Relaxed crystal structures

CsCuZrTe3 (Cmcm), relaxed in r2SCAN:
{"group": "Cmcm", "cell": {"a": 4.174, "b": 17.236, "c": 10.989}, "sites": [["Cs", "4c", 0, 0.7467, 0.25], ["Zr", "4a", 0, 0, 0], ["Cu", "4c", 0, 0.4693, 0.25], ["Te", "8f", 0, 0.3855, 0.0544], ["Te", "4c", 0, 0.0607, 0.25]]}

TaCu3Po4 (P-43m), relaxed in r2SCAN:
{"group": "P-43m", "cell": {"a": 6.096}, "sites": [["Ta", "1a", 0, 0, 0], ["Cu", "3d", 0.5, 0, 0], ["Po", "4e", 0.2604, 0.2604, 0.2604]]}

Cu3WAsSe3 (R3m), relaxed in r2SCAN:
{"group": "R3m", "cell": {"a": 7.907, "c": 9.728}, "sites": [["W", "3a", 0, 0, 0], ["As", "3a", 0, 0, 0.246], ["Cu", "9b", 0.8349, 0.1651, 0.1665], ["Se", "9b", 0.8341, 0.1659, 0.9163]]}

Cu3WSbSe3 (R3m), relaxed in r2SCAN:
{"group": "R3m", "cell": {"a": 8.077, "c": 9.687}, "sites": [["W", "3a", 0, 0, 0], ["Sb", "3a", 0, 0, 0.2695], ["Cu", "9b", 0.8325, 0.1675, 0.1641], ["Se", "9b", 0.838, 0.162, 0.9144]]}

ReCu3As2Se2 (Cmm2), relaxed in r2SCAN:
{"group": "Cmm2", "cell": {"a": 7.904, "b": 7.704, "c": 5.553}, "sites": [["Re", "2a", 0, 0, 0], ["Cu", "2a", 0, 0, 0.4966], ["Cu", "4c", 0.25, 0.25, -0.0048], ["As", "4d", 0.245, 0, 0.2485], ["Se", "4e", 0, 0.2546, 0.7466]]}

Cu3MoAsSe3 (R3m), relaxed in r2SCAN:
{"group": "R3m", "cell": {"a": 7.879, "c": 9.725}, "sites": [["Mo", "3a", 0, 0, 0], ["As", "3a", 0, 0, 0.2448], ["Cu", "9b", 0.8342, 0.1658, 0.1655], ["Se", "9b", 0.8334, 0.1666, 0.9159]]}

Cu3WAsSe3 (Pma2), relaxed in r2SCAN:
{"group": "Pma2", "cell": {"a": 7.888, "b": 7.94, "c": 5.603}, "sites": [["W", "2c", 0.25, 0.7523, 0], ["As", "2c", 0.25, 0.9965, 0.2488], ["Se", "2c", 0.25, 0.5012, 0.2451], ["Se", "4d", 0.4993, 0.7518, 0.7498], ["Cu", "2a", 0, 0, 0.007], ["Cu", "2b", 0, 0.5, -0.0067], ["Cu", "2c", 0.25, 0.7516, 0.4962]]}

CsCuThTe3 (Cmcm), relaxed in r2SCAN:
{"group": "Cmcm", "cell": {"a": 4.47, "b": 17.101, "c": 11.695}, "sites": [["Cs", "4c", 0, 0.743, 0.25], ["Th", "4a", 0, 0, 0], ["Cu", "4c", 0, 0.47, 0.25], ["Te", "8f", 0, 0.3798, 0.0666], ["Te", "4c", 0, 0.0603, 0.25]]}

TaCu3Po3Se (R3m), relaxed in r2SCAN:
{"group": "R3m", "cell": {"a": 8.415, "c": 10.544}, "sites": [["Ta", "3a", 0, 0, 0], ["Se", "3a", 0, 0, 0.2321], ["Cu", "9b", 0.8382, 0.1618, 0.1698], ["Po", "9b", 0.8222, 0.1778, 0.9152]]}

TaCu3Po3Se (Pma2), relaxed in r2SCAN:
{"group": "Pma2", "cell": {"a": 8.411, "b": 8.536, "c": 5.972}, "sites": [["Ta", "2c", 0.25, 0.7531, 0], ["Se", "2c", 0.25, 0.9857, 0.2396], ["Po", "2c", 0.25, 0.4902, 0.2649], ["Po", "4d", 0.5174, 0.7574, 0.7366], ["Cu", "2a", 0, 0, 0.025], ["Cu", "2b", 0, 0.5, -0.0093], ["Cu", "2c", 0.25, 0.7626, 0.494]]}

TaCu3Po3Se (Cm), relaxed in r2SCAN:
{"group": "Cm", "cell": {"a": 8.381, "b": 8.252, "c": 6.315, "beta": 91.92}, "sites": [["Ta", "2a", 0, 0, 0], ["Se", "2a", 0.2458, 0, 0.2154], ["Po", "2a", 0.7617, 0, 0.2825], ["Po", "4b", -0.0041, 0.2573, 0.7372], ["Cu", "4b", 0.2547, 0.2488, 0.0063], ["Cu", "2a", 0.4711, 0, 0.4424]]}
